Relaxed structures: Mo(110) on CaTiO3(100) (orthorhombic perovskite structure)

The metal film is strained to fit the substrate, and the learned potential PET-MAD placed it. DFT then relaxed the substrate's upper half and the film's two nearest planes, with the rest of the film rigid.

The substrate's slab alone (8 Ca, 24 O and 8 Ti atoms), relaxed in r2SCAN+rVV10:
40
Lattice="0 5.3505 0 -7.6078 0 0 0 0 29.5712" pbc="T T F"
O -7.503 1.726 5.5
O -3.908 1.726 5.5
O -5.705 4.987 6.15
Ca -1.901 2.681 6.242
O -1.902 0.121 6.401
Ti -7.523 0.257 6.456
Ti -3.887 0.257 6.456
Ca -5.705 2.774 6.592
O -3.572 3.74 7.515
O -0.231 3.74 7.515
O -7.314 1.06 8.074
O -4.096 1.06 8.074
Ca -1.902 5.338 8.905
Ti -3.799 2.808 9.106
Ti -0.005 2.808 9.106
O -5.706 3.09 9.055
O -1.902 2.283 9.19
Ca -5.706 0.095 9.478
O -3.496 4.233 10.292
O -0.308 4.233 10.292
O -7.3 1.567 10.773
O -4.112 1.567 10.773
Ca -1.902 2.765 11.549
O -5.706 4.949 11.839
Ti -7.601 0.129 11.94
Ti -3.811 0.129 11.941
O -1.902 0.414 11.991
Ca -5.706 2.659 12.143
O -3.5 3.726 12.961
O -0.305 3.726 12.96
O -7.364 1.044 13.541
O -4.048 1.044 13.541
Ca -1.902 0.078 14.456
O -5.706 2.844 14.601
Ti -3.715 2.913 14.572
Ti -0.09 2.913 14.572
Ca -5.706 5.28 14.804
O -1.902 2.288 14.881
O -3.685 4.371 15.546
O -0.12 4.371 15.546

The strained film alone (24 Mo atoms), relaxed in r2SCAN+rVV10:
24
Lattice="0 5.3505 0 -7.6078 0 0 0 0 29.5712" pbc="T T F"
Mo -1.746 0.574 17.648
Mo -6.818 1.465 17.648
Mo -4.282 2.357 17.648
Mo -1.746 3.249 17.648
Mo -6.818 4.14 17.648
Mo -4.282 5.032 17.648
Mo -5.549 0.574 19.828
Mo -3.013 1.465 19.828
Mo -0.477 2.357 19.828
Mo -5.549 3.249 19.828
Mo -3.013 4.14 19.828
Mo -0.477 5.032 19.828
Mo -1.746 0.571 22.102
Mo -6.818 1.462 22.102
Mo -4.282 2.354 22.102
Mo -1.746 3.246 22.102
Mo -6.818 4.138 22.102
Mo -4.282 5.029 22.102
Mo -5.55 0.571 24.325
Mo -3.014 1.462 24.325
Mo -0.478 2.354 24.325
Mo -5.55 3.246 24.325
Mo -3.014 4.138 24.325
Mo -0.478 5.029 24.325
